Relaxed surfaces of KInSe2 (C2/c)

Miller indices refer to the conventional cell with roughly a = 11.3 Å, b = 11.3 Å, c = 15.3 Å, beta = 100.5°. A slab's termination, or an adsorbate's site, needn't be the most stable one. Unless it was free, the lattice is the bulk crystal's, which may come from another functional.

A (001) slab (8 In, 8 K and 16 Se atoms), relaxed in r2SCAN+rVV10:
32
Lattice="7.9873 0 0 -0.0088 7.9873 0 0 0 29.1101" pbc="T T F"
Se 6.528 1.746 7.592
Se 6.611 5.815 7.595
K 3.244 5.82 8.695
K 3.26 1.757 8.871
In 6.876 3.768 9.116
In 6.873 7.789 9.222
Se 1.12 3.881 10.445
Se 1.089 7.683 10.616
Se 4.863 3.922 10.771
Se 4.89 7.63 10.932
In 1.005 1.844 12.064
In 5.004 1.829 12.274
K 7.022 5.639 12.652
K 2.935 5.645 12.819
Se 2.929 1.991 13.788
Se 7.072 2.079 13.763
Se 0.906 5.909 15.347
Se 5.05 5.996 15.322
K 5.043 2.342 16.291
K 0.957 2.348 16.458
In 2.974 6.158 16.836
In 6.974 6.143 17.046
Se 3.089 0.357 18.178
Se 3.116 4.066 18.34
Se 6.889 0.304 18.494
Se 6.858 4.106 18.665
In 1.106 0.199 19.889
In 1.103 4.22 19.994
K 4.719 6.23 20.239
K 4.735 2.167 20.415
Se 1.367 2.172 21.515
Se 1.45 6.241 21.518
